Relaxed structures from a DFT study of Si substituting for Cu at the metastable form of the Σ5 (310)[001] symmetric tilt grain boundary in θ-CuAl2

They can include metastable forms and reference structures, such as a clean host or a free molecule. Learned potentials proposed many of the starting structures, and made any amorphous part.

A periodic cell (Al64Cu31Si), relaxed in r2SCAN:
96
Lattice="12.0028 0 0 0 12.0028 0 0 0 9.5995" pbc="T T T"
Cu 6.003 -0.001 1.197
Cu 3.007 3.008 1.197
Cu 8.994 3.011 1.199
Cu 0.001 6 1.198
Cu 6.002 6 1.198
Cu 3.01 8.993 1.197
Cu 8.995 8.995 1.198
Si 0.002 12.001 1.197
Al 3.959 0.965 2.397
Al 9.886 0.983 2.428
Al 6.953 2.048 2.4
Al 0.98 2.119 2.428
Al 5.052 3.96 2.4
Al 11.036 3.961 2.402
Al 2.046 5.049 2.4
Al 8.044 5.057 2.402
Al 3.959 6.945 2.401
Al 9.957 6.951 2.399
Al 0.968 8.043 2.398
Al 6.95 8.044 2.401
Al 11.021 9.883 2.43
Al 5.05 9.954 2.401
Al 2.119 11.019 2.429
Al 8.046 11.037 2.4
Cu -0.001 0 3.553
Cu 6.002 0.001 3.597
Cu 3.018 3.008 3.606
Cu 8.993 3.018 3.606
Cu 0 6.002 3.598
Cu 6.002 6.002 3.599
Cu 3.011 8.983 3.605
Cu 8.986 8.99 3.606
Al 2.041 0.951 4.796
Al 8.049 0.951 4.806
Al 5.048 2.046 4.802
Al 11.052 2.046 4.798
Al 0.95 3.954 4.806
Al 6.952 3.959 4.803
Al 9.963 5.047 4.802
Al 3.961 5.051 4.799
Al 8.044 6.949 4.801
Al 2.043 6.954 4.802
Al 5.052 8.044 4.802
Al 11.053 8.048 4.809
Al 0.952 9.957 4.796
Al 6.956 9.957 4.799
Al 3.955 11.05 4.805
Al 9.962 11.049 4.796
Cu 0 -0.001 5.998
Cu 3.001 3.002 5.997
Cu 9.001 3.002 5.997
Cu 0.002 6.001 5.998
Cu 6.002 6.001 5.998
Cu 3.002 9 5.997
Cu 9.002 9 5.998
Cu 6.002 12.001 5.997
Al 3.954 0.951 7.188
Al 9.961 0.952 7.199
Al 0.952 2.045 7.198
Al 6.956 2.045 7.192
Al 5.05 3.96 7.195
Al 11.051 3.955 7.188
Al 2.042 5.048 7.194
Al 8.044 5.053 7.193
Al 3.959 6.948 7.192
Al 9.96 6.953 7.194
Al 0.953 8.046 7.188
Al 6.955 8.042 7.193
Al 5.048 9.957 7.192
Al 11.053 9.958 7.199
Al 2.044 11.049 7.198
Al 8.05 11.051 7.188
Cu 0.003 0 8.441
Cu 6.002 0 8.396
Cu 3.01 3.017 8.388
Cu 8.986 3.011 8.389
Cu -0.001 6.001 8.397
Cu 6.001 6.001 8.396
Cu 3.02 8.989 8.388
Cu 8.994 8.986 8.389
Al 2.12 0.98 9.567
Al 8.043 0.968 9.596
Al 5.05 2.049 9.594
Al 11.02 2.119 9.567
Al 0.966 3.959 9.595
Al 6.947 3.958 9.594
Al 3.959 5.053 9.595
Al 9.957 5.051 9.594
Al 2.044 6.952 9.594
Al 8.042 6.95 9.595
Al 5.057 8.044 9.595
Al 11.038 8.042 9.596
Al 0.984 9.879 9.563
Al 6.954 9.954 9.595
Al 3.961 11.034 9.596
Al 9.884 11.024 9.566

A periodic cell (Al112Cu55Si), relaxed in r2SCAN with the first 24 atoms held:
168
Lattice="9.5995 0 0 -2.3999 9.4891 0 0 0 26.8257" pbc="T T T"
Al 3.6 2.923 0.104
Al 8.4 2.923 0.104
Al -1.199 8.609 0.603
Al 3.6 8.609 0.603
Al 1.2 2.203 1.254
Al 6 2.203 1.254
Cu 0.021 4.552 1.333
Cu 2.38 4.552 1.333
Cu 4.82 4.552 1.333
Cu 7.179 4.552 1.333
Al 3.6 0.436 1.421
Al 8.4 0.436 1.421
Al 1.2 6.786 1.358
Al 6 6.786 1.358
Al 1.2 6.831 25.486
Al 6 6.831 25.486
Al 1.2 3.562 25.773
Al 6 3.562 25.773
Cu 0.025 1.041 26.032
Cu 2.376 1.041 26.032
Cu 4.824 1.041 26.032
Cu 7.175 1.041 26.032
Al -1.199 5.928 26.422
Al 3.6 5.928 26.422
Al 3.591 2.855 2.87
Al 8.393 2.856 2.868
Al -1.202 6.089 2.888
Al 3.598 6.088 2.89
Cu 0 8.306 2.974
Cu 2.398 8.3 2.978
Cu 4.798 8.305 2.969
Cu 7.198 8.303 2.972
Al 1.196 0.959 3.514
Al 5.99 0.958 3.513
Al 5.993 4.253 3.549
Al 1.195 4.252 3.55
Al 1.19 6.702 4.638
Al 5.991 6.704 4.631
Al 3.592 0.308 4.711
Al 8.395 0.307 4.705
Cu -0.015 2.573 5.045
Cu 4.783 2.575 5.049
Cu 7.188 2.57 5.042
Cu 2.389 2.573 5.052
Al -1.213 4.817 5.29
Al 3.587 4.821 5.292
Al -1.208 7.995 5.278
Al 3.595 7.995 5.277
Al 1.176 0.9 6.531
Al 5.979 0.902 6.523
Al 1.182 4.139 6.657
Al 5.984 4.141 6.654
Cu -0.016 6.362 6.903
Cu 2.382 6.371 6.911
Cu 4.784 6.369 6.896
Cu 7.182 6.367 6.899
Al 1.175 8.596 7.114
Al 5.984 8.595 7.111
Al 3.577 2.315 7.266
Al 8.383 2.321 7.254
Al 3.586 4.721 8.479
Al 8.374 4.722 8.481
Al -1.23 7.928 8.477
Al 3.582 7.944 8.478
Cu 2.376 0.653 8.745
Cu 4.767 0.655 8.748
Cu 7.19 0.669 8.72
Cu -0.034 0.65 8.752
Al 1.175 2.886 9.033
Al 5.982 2.913 9.036
Al 1.182 6.053 9.166
Al 5.99 6.067 9.157
Al 1.17 8.494 10.301
Al 3.576 2.137 10.448
Al 8.371 2.148 10.45
Al 5.962 8.487 10.35
Cu -0.033 4.378 10.712
Cu 2.384 4.395 10.73
Cu 4.782 4.38 10.733
Al 6.02 0.385 10.844
Cu 7.189 4.423 10.751
Al -1.19 6.727 10.849
Al 3.637 6.657 10.797
Al 1.169 0.293 10.901
Al 1.186 2.585 12.093
Al 5.983 2.632 12.117
Al 5.944 5.789 12.431
Al 1.114 5.514 12.543
Cu 0.022 8.45 12.607
Cu 4.719 8.488 12.607
Cu 7.113 8.482 12.625
Si 2.29 8.818 12.715
Al 8.38 3.611 12.998
Al 3.572 3.663 12.974
Al -1.254 6.614 13.528
Al 3.474 6.625 13.468
Al 8.348 0.933 14.02
Al 3.518 1.132 14.114
Al 5.913 7.347 14.642
Cu 4.758 5.014 14.74
Al 1.122 7.291 14.673
Al 1.121 2.762 14.781
Al 5.95 2.762 14.799
Cu -0.06 4.971 14.8
Cu 2.321 4.996 14.77
Cu 7.116 4.979 14.754
Al -1.242 9.098 14.828
Al 3.576 9.091 14.958
Al 8.334 3.438 16.339
Al 3.542 3.461 16.32
Al -1.256 6.695 16.293
Al 3.554 6.667 16.286
Cu -0.049 1.218 16.401
Cu 2.345 1.23 16.402
Cu 4.751 1.249 16.435
Cu 7.156 1.236 16.42
Al 1.158 8.568 16.931
Al 5.955 8.552 16.932
Al 1.148 5.265 16.993
Al 5.946 5.278 16.969
Al 1.16 2.813 18.068
Al 5.966 2.829 18.078
Al -1.247 9.206 18.132
Al 3.558 9.209 18.146
Cu -0.039 6.947 18.476
Cu 2.365 6.942 18.467
Cu 4.761 6.941 18.477
Cu 7.165 6.936 18.472
Al 3.559 1.511 18.713
Al 8.364 1.507 18.711
Al 3.571 4.692 18.728
Al 8.367 4.693 18.731
Al 1.18 8.599 19.963
Al 5.979 8.594 19.967
Al 1.167 5.355 20.077
Al 5.97 5.355 20.079
Cu -0.023 3.119 20.327
Cu 2.377 3.127 20.327
Cu 4.777 3.123 20.33
Cu 7.177 3.126 20.334
Al 1.185 0.887 20.553
Al 5.987 0.889 20.558
Al -1.222 7.164 20.694
Al 3.578 7.165 20.691
Al 3.582 1.53 21.892
Al 8.386 1.527 21.892
Al 3.591 4.756 21.913
Al 8.392 4.755 21.913
Cu -0.015 8.808 22.181
Cu 2.397 8.812 22.183
Cu 4.784 8.806 22.184
Cu 7.198 8.812 22.186
Al 1.195 6.561 22.47
Al 5.996 6.561 22.473
Al 1.19 3.396 22.578
Al 5.987 3.4 22.581
Al 1.198 0.964 23.763
Al 5.996 0.964 23.763
Al -1.198 7.311 23.873
Al 3.598 7.31 23.873
Al 3.603 2.72 24.248
Al 8.402 2.72 24.247
Cu -0.007 5.039 24.175
Cu 2.406 5.038 24.171
Cu 4.792 5.04 24.175
Cu 7.207 5.039 24.172
Al 1.195 9.155 24.344
Al 5.994 9.156 24.343

A periodic cell (Al112Cu55Si), relaxed in r2SCAN with the first 24 atoms held:
168
Lattice="9.5995 0 0 -2.3999 9.4891 0 0 0 26.8257" pbc="T T T"
Al 3.6 2.923 0.104
Al 8.4 2.923 0.104
Al -1.199 8.609 0.603
Al 3.6 8.609 0.603
Al 1.2 2.203 1.254
Al 6 2.203 1.254
Cu 0.021 4.552 1.333
Cu 2.38 4.552 1.333
Cu 4.82 4.552 1.333
Cu 7.179 4.552 1.333
Al 3.6 0.436 1.421
Al 8.4 0.436 1.421
Al 1.2 6.786 1.358
Al 6 6.786 1.358
Al 1.2 6.831 25.486
Al 6 6.831 25.486
Al 1.2 3.562 25.773
Al 6 3.562 25.773
Cu 0.025 1.041 26.032
Cu 2.376 1.041 26.032
Cu 4.824 1.041 26.032
Cu 7.175 1.041 26.032
Al -1.199 5.928 26.422
Al 3.6 5.928 26.422
Al 3.586 2.86 2.871
Al 8.381 2.862 2.872
Al -1.204 6.094 2.886
Al 3.596 6.096 2.884
Cu -0.009 8.316 2.969
Cu 2.391 8.309 2.974
Cu 4.791 8.316 2.971
Cu 7.19 8.308 2.975
Al 1.178 0.971 3.519
Al 5.977 0.973 3.519
Al 1.185 4.263 3.548
Al 5.985 4.263 3.55
Al 1.177 6.715 4.626
Al 5.974 6.715 4.633
Al 3.58 0.323 4.707
Al 8.379 0.323 4.71
Cu 2.373 2.588 5.049
Cu -0.033 2.594 5.052
Cu 4.767 2.595 5.056
Cu 7.171 2.587 5.055
Al 3.569 4.84 5.291
Al 8.364 4.837 5.293
Al -1.223 8.018 5.272
Al 3.576 8.019 5.274
Al 1.152 0.929 6.535
Al 5.954 0.927 6.537
Al 1.163 4.171 6.65
Al 5.964 4.169 6.662
Cu -0.041 6.394 6.887
Cu 2.358 6.401 6.886
Cu 4.757 6.397 6.9
Cu 7.157 6.405 6.896
Al 1.153 8.631 7.123
Al 5.948 8.636 7.124
Al 3.553 2.364 7.27
Al 8.355 2.362 7.272
Al -1.247 7.989 8.448
Al 3.545 4.77 8.492
Al 8.334 4.768 8.492
Al 3.542 7.99 8.454
Cu 2.352 0.706 8.745
Cu -0.063 0.701 8.758
Cu 4.74 0.707 8.753
Cu 7.148 0.711 8.762
Al 1.127 2.948 9.036
Al 5.935 2.968 9.063
Al 1.143 6.099 9.132
Al 5.945 6.122 9.142
Al 1.156 8.538 10.325
Al 5.948 8.567 10.326
Al 3.528 2.196 10.421
Al 8.319 2.202 10.454
Cu 2.322 4.438 10.737
Cu -0.083 4.461 10.748
Cu 4.71 4.499 10.785
Cu 7.133 4.48 10.782
Al -1.171 6.798 10.793
Al 3.451 6.791 10.8
Al 1.17 0.328 10.901
Al 5.932 0.367 10.922
Al 5.952 6.255 12.042
Al 1.063 2.63 12.054
Al 5.885 2.685 12.061
Al 1.161 5.868 12.388
Cu -0.014 8.422 12.609
Cu 2.33 8.452 12.611
Cu 4.782 8.511 12.619
Cu 7.153 8.499 12.621
Al 3.449 3.501 12.94
Al 8.3 3.546 13.028
Al -1.274 6.52 13.471
Al 3.59 6.586 13.486
Al 3.575 0.863 14.017
Al 8.409 0.885 14.035
Al 5.985 7.31 14.618
Al 6.055 2.598 14.713
Cu -0.003 4.934 14.733
Al 1.161 7.271 14.663
Al 1.194 2.701 14.759
Cu 2.396 4.938 14.755
Si 4.817 4.86 14.782
Cu 7.122 4.929 14.808
Al -1.218 9.036 14.838
Al 3.573 9.044 14.833
Al 8.397 3.398 16.326
Al -1.213 6.635 16.279
Al 3.594 6.682 16.298
Cu -0.005 1.179 16.397
Cu 2.388 1.153 16.384
Cu 4.793 1.193 16.38
Cu 7.199 1.156 16.401
Al 3.522 3.364 16.41
Al 1.201 8.513 16.928
Al 6.008 8.501 16.927
Al 1.198 5.219 16.97
Al 6.024 5.242 17.073
Al 1.185 2.765 18.068
Al 5.991 2.763 18.056
Al -1.197 9.167 18.133
Al 3.599 9.172 18.138
Cu 0.006 6.899 18.473
Cu 2.404 6.903 18.477
Cu 4.803 6.913 18.482
Cu 7.218 6.917 18.49
Al 3.594 1.456 18.708
Al 8.397 1.471 18.702
Al 8.414 4.648 18.721
Al 3.604 4.669 18.743
Al 1.208 8.559 19.969
Al 6.013 8.572 19.97
Al 1.203 5.318 20.078
Al 6.008 5.323 20.092
Cu 0.003 3.088 20.324
Cu 2.403 3.091 20.325
Cu 4.804 3.086 20.32
Cu 7.202 3.091 20.323
Al 1.208 0.855 20.549
Al 6.007 0.855 20.55
Al -1.191 7.141 20.7
Al 3.605 7.139 20.698
Al 3.608 1.504 21.89
Al 8.407 1.508 21.896
Al -1.194 4.727 21.911
Al 3.607 4.727 21.911
Cu 0.002 8.789 22.183
Cu 2.413 8.788 22.189
Cu 4.801 8.791 22.183
Cu 7.214 8.792 22.192
Al 1.207 6.539 22.466
Al 6.005 6.545 22.471
Al 1.2 3.385 22.576
Al 6.003 3.383 22.576
Al 1.205 0.953 23.761
Al 6.003 0.951 23.762
Al -1.191 7.297 23.874
Al 3.609 7.299 23.877
Al 3.605 2.711 24.243
Al 8.404 2.715 24.246
Cu -0.002 5.032 24.172
Cu 2.412 5.029 24.172
Cu 4.797 5.03 24.171
Cu 7.211 5.03 24.17
Al 1.203 9.152 24.344
Al 6.002 9.153 24.345

A periodic cell (Al112Cu55Si), relaxed in r2SCAN with the first 24 atoms held:
168
Lattice="9.5995 0 0 -2.3999 9.4891 0 0 0 26.8257" pbc="T T T"
Al 3.6 2.923 0.104
Al 8.4 2.923 0.104
Al -1.199 8.609 0.603
Al 3.6 8.609 0.603
Al 1.2 2.203 1.254
Al 6 2.203 1.254
Cu 0.021 4.552 1.333
Cu 2.38 4.552 1.333
Cu 4.82 4.552 1.333
Cu 7.179 4.552 1.333
Al 3.6 0.436 1.421
Al 8.4 0.436 1.421
Al 1.2 6.786 1.358
Al 6 6.786 1.358
Al 1.2 6.831 25.486
Al 6 6.831 25.486
Al 1.2 3.562 25.773
Al 6 3.562 25.773
Cu 0.025 1.041 26.032
Cu 2.376 1.041 26.032
Cu 4.824 1.041 26.032
Cu 7.175 1.041 26.032
Al -1.199 5.928 26.422
Al 3.6 5.928 26.422
Al 3.589 2.856 2.874
Al 8.387 2.856 2.873
Al -1.202 6.091 2.888
Al 3.598 6.092 2.888
Cu -0.005 8.314 2.968
Cu 2.396 8.308 2.97
Cu 4.796 8.312 2.966
Cu 7.195 8.307 2.978
Al 1.187 0.97 3.521
Al 5.988 0.968 3.517
Al 1.19 4.255 3.549
Al 5.99 4.252 3.55
Al 1.182 6.713 4.621
Al 5.987 6.709 4.625
Al 3.588 0.314 4.71
Al 8.389 0.317 4.712
Cu -0.02 2.587 5.056
Cu 2.383 2.582 5.062
Cu 4.778 2.579 5.057
Cu 7.183 2.579 5.057
Al 3.583 4.828 5.289
Al 8.376 4.826 5.293
Al -1.215 8.01 5.273
Al 3.59 8.013 5.267
Al 1.169 0.912 6.541
Al 5.974 0.913 6.542
Al 5.982 4.149 6.667
Al 1.174 4.16 6.667
Cu -0.032 6.384 6.882
Cu 2.375 6.391 6.88
Cu 4.784 6.394 6.88
Cu 7.173 6.383 6.898
Al 1.17 8.614 7.121
Al 5.974 8.619 7.125
Al 3.577 2.329 7.281
Al 8.366 2.344 7.274
Al 3.586 4.758 8.424
Al 8.375 4.74 8.501
Al -1.235 7.951 8.479
Al 3.575 7.961 8.454
Cu -0.047 0.67 8.759
Cu 2.377 0.673 8.759
Cu 4.763 0.667 8.763
Cu 7.17 0.692 8.761
Al 1.159 2.885 9.026
Al 5.934 2.933 9.064
Al 1.155 6.132 9.11
Al 5.958 6.09 9.164
Al 5.968 8.528 10.348
Al 1.174 8.502 10.357
Al 8.361 2.181 10.464
Al 3.573 2.018 10.59
Cu 0.004 4.442 10.77
Si 2.375 4.416 10.788
Cu 4.698 4.434 10.759
Cu 7.163 4.442 10.75
Al -1.253 6.758 10.846
Al 1.167 0.305 10.893
Al 5.978 0.347 10.926
Al 3.627 6.859 10.858
Al 5.955 2.656 12.093
Al 1.112 2.542 12.174
Al 5.96 5.883 12.388
Al 1.126 6.043 12.362
Cu -0.014 8.484 12.634
Cu 2.34 8.482 12.635
Cu 4.794 8.491 12.635
Cu 7.138 8.507 12.631
Al 8.348 3.627 12.986
Al 3.558 3.482 13.093
Al 3.563 6.604 13.532
Al -1.257 6.635 13.556
Al 8.369 0.952 14.004
Al 3.564 0.856 14.08
Cu -0.023 4.973 14.734
Cu 2.335 4.967 14.727
Cu 4.779 4.957 14.745
Cu 7.136 4.969 14.748
Al 1.155 7.321 14.7
Al 5.95 7.317 14.67
Al 1.153 2.744 14.831
Al 5.965 2.724 14.779
Al 3.581 9.077 14.849
Al -1.253 9.093 14.855
Al 3.563 3.421 16.31
Al 8.357 3.428 16.311
Al 3.572 6.644 16.292
Al -1.235 6.653 16.299
Cu -0.039 1.204 16.41
Cu 2.364 1.199 16.416
Cu 4.771 1.2 16.411
Cu 7.166 1.203 16.393
Al 5.968 8.536 16.941
Al 1.165 5.245 16.963
Al 5.966 5.248 16.97
Al 1.171 8.547 16.961
Al 1.173 2.798 18.06
Al 5.976 2.796 18.059
Al -1.233 9.183 18.142
Al 3.575 9.184 18.138
Cu -0.024 6.916 18.479
Cu 2.379 6.91 18.472
Cu 4.773 6.918 18.477
Cu 7.178 6.913 18.477
Al 3.574 1.486 18.706
Al 8.372 1.488 18.702
Al 3.583 4.666 18.714
Al 8.38 4.666 18.717
Al 1.189 8.574 19.968
Al 5.989 8.578 19.965
Al 1.18 5.331 20.078
Al 5.98 5.33 20.076
Cu -0.013 3.099 20.319
Cu 2.387 3.107 20.322
Cu 4.787 3.099 20.32
Cu 7.186 3.105 20.323
Al 1.195 0.869 20.555
Al 5.994 0.868 20.553
Al -1.212 7.147 20.695
Al 3.588 7.148 20.694
Al 3.592 1.516 21.89
Al 8.391 1.516 21.89
Al 3.598 4.737 21.909
Al 8.398 4.736 21.908
Cu -0.009 8.794 22.185
Cu 2.404 8.798 22.186
Cu 4.791 8.795 22.184
Cu 7.203 8.798 22.186
Al 1.2 6.548 22.468
Al 5.999 6.547 22.468
Al 1.195 3.388 22.574
Al 5.994 3.388 22.574
Al 1.201 0.957 23.762
Al 6 0.957 23.762
Al -1.198 7.303 23.876
Al 3.601 7.302 23.874
Al 3.601 2.715 24.244
Al 8.401 2.715 24.245
Cu -0.006 5.033 24.173
Cu 2.409 5.032 24.171
Cu 4.794 5.033 24.173
Cu 7.208 5.033 24.171
Al 1.199 9.153 24.344
Al 5.998 9.153 24.344

A periodic cell (Al112Cu55Si), relaxed in r2SCAN with the first 24 atoms held:
168
Lattice="9.5995 0 0 -2.3999 9.4891 0 0 0 26.8257" pbc="T T T"
Al 3.6 2.923 0.104
Al 8.4 2.923 0.104
Al -1.199 8.609 0.603
Al 3.6 8.609 0.603
Al 1.2 2.203 1.254
Al 6 2.203 1.254
Cu 0.021 4.552 1.333
Cu 2.38 4.552 1.333
Cu 4.82 4.552 1.333
Cu 7.179 4.552 1.333
Al 3.6 0.436 1.421
Al 8.4 0.436 1.421
Al 1.2 6.786 1.358
Al 6 6.786 1.358
Al 1.2 6.831 25.486
Al 6 6.831 25.486
Al 1.2 3.562 25.773
Al 6 3.562 25.773
Cu 0.025 1.041 26.032
Cu 2.376 1.041 26.032
Cu 4.824 1.041 26.032
Cu 7.175 1.041 26.032
Al -1.199 5.928 26.422
Al 3.6 5.928 26.422
Al 3.585 2.857 2.87
Al 8.384 2.858 2.871
Al -1.203 6.093 2.885
Al 3.597 6.092 2.888
Cu -0.007 8.314 2.968
Cu 2.393 8.307 2.973
Cu 4.792 8.313 2.969
Cu 7.192 8.305 2.974
Al 1.18 0.967 3.518
Al 5.981 0.968 3.518
Al 1.188 4.258 3.548
Al 5.986 4.257 3.55
Al 1.181 6.713 4.626
Al 5.978 6.711 4.628
Al 3.582 0.318 4.709
Al 8.381 0.317 4.709
Cu -0.029 2.586 5.05
Cu 2.375 2.581 5.049
Cu 4.771 2.585 5.05
Cu 7.174 2.579 5.053
Al 3.571 4.829 5.292
Al 8.369 4.828 5.289
Al -1.219 8.013 5.272
Al 3.581 8.016 5.275
Al 1.159 0.92 6.537
Al 5.957 0.919 6.544
Al 1.166 4.162 6.653
Al 5.966 4.155 6.662
Cu -0.036 6.387 6.884
Cu 2.364 6.396 6.887
Cu 4.763 6.387 6.894
Cu 7.161 6.388 6.889
Al 1.16 8.625 7.123
Al 5.951 8.623 7.122
Al 3.562 2.338 7.266
Al 8.361 2.341 7.269
Al -1.247 7.975 8.444
Al 3.557 4.748 8.473
Al 8.35 4.749 8.477
Al 3.554 7.966 8.473
Cu -0.057 0.685 8.754
Cu 2.358 0.692 8.757
Cu 4.743 0.69 8.77
Cu 7.155 0.691 8.763
Al 1.156 2.93 9.036
Al 5.943 2.932 9.056
Al 1.156 6.083 9.132
Al 5.952 6.088 9.143
Al 1.154 8.511 10.307
Al 5.935 8.518 10.324
Al 3.549 2.145 10.509
Al 8.344 2.173 10.46
Cu 2.353 4.438 10.725
Cu 4.739 4.447 10.734
Cu 7.154 4.443 10.75
Cu -0.062 4.452 10.731
Al -1.252 6.759 10.792
Al 3.543 6.757 10.839
Al 1.144 0.31 10.905
Al 5.942 0.349 10.93
Al 1.141 2.63 12.022
Al 5.934 2.667 12.098
Al 1.169 5.819 12.417
Al 5.924 5.882 12.372
Cu -0.031 8.393 12.556
Cu 2.324 8.405 12.573
Cu 7.111 8.411 12.577
Cu 4.77 8.46 12.606
Al 8.361 3.581 12.995
Al 3.522 3.659 12.958
Al -1.26 6.526 13.465
Al 3.579 0.953 13.634
Al 3.553 6.603 13.551
Al 8.359 0.898 13.989
Al 1.125 7.331 14.648
Al 1.108 2.762 14.667
Cu 4.787 4.953 14.734
Al 5.958 7.298 14.655
Al -1.264 9.049 14.711
Al 5.962 2.707 14.78
Cu 7.141 4.938 14.76
Cu -0.027 4.974 14.768
Cu 2.338 4.955 14.765
Al 3.518 9.101 14.801
Si 2.406 1.197 16.301
Al 8.375 3.393 16.311
Al -1.226 6.68 16.265
Al 3.587 6.662 16.288
Cu 0.04 1.194 16.371
Cu 4.739 1.205 16.405
Cu 7.183 1.173 16.376
Al 3.609 3.492 16.351
Al 6.011 8.536 16.927
Al 1.179 5.23 16.976
Al 5.983 5.243 16.971
Al 1.227 8.483 16.955
Al 1.194 2.81 18.122
Al 5.992 2.784 18.059
Al 3.6 9.191 18.132
Al -1.213 9.165 18.18
Cu -0.005 6.914 18.465
Cu 2.411 6.888 18.483
Cu 4.802 6.92 18.472
Cu 7.2 6.898 18.467
Al 8.405 1.48 18.686
Al 8.401 4.652 18.71
Al 3.618 1.491 18.773
Al 3.613 4.665 18.759
Al 1.213 8.562 19.962
Al 6.005 8.582 19.96
Al 1.198 5.326 20.084
Al 6.013 5.329 20.08
Cu -0.001 3.105 20.343
Cu 4.816 3.11 20.348
Cu 7.206 3.098 20.325
Cu 2.409 3.11 20.358
Al 6.012 0.863 20.545
Al 1.204 0.881 20.561
Al 3.613 7.15 20.695
Al -1.196 7.15 20.688
Al 3.613 1.51 21.901
Al 8.402 1.515 21.897
Al -1.193 4.744 21.912
Al 3.614 4.746 21.924
Cu 0.001 8.796 22.174
Cu 2.414 8.793 22.185
Cu 4.802 8.797 22.18
Cu 7.212 8.799 22.186
Al 1.205 6.546 22.471
Al 6.007 6.549 22.469
Al 1.199 3.393 22.593
Al 6.007 3.39 22.586
Al 1.203 0.953 23.764
Al 6.003 0.952 23.765
Al -1.193 7.307 23.873
Al 3.611 7.303 23.876
Al 3.607 2.716 24.248
Al 8.403 2.715 24.249
Cu -0.003 5.038 24.176
Cu 2.413 5.036 24.18
Cu 4.798 5.035 24.18
Cu 7.212 5.035 24.171
Al 1.201 9.154 24.341
Al 6.001 9.152 24.345
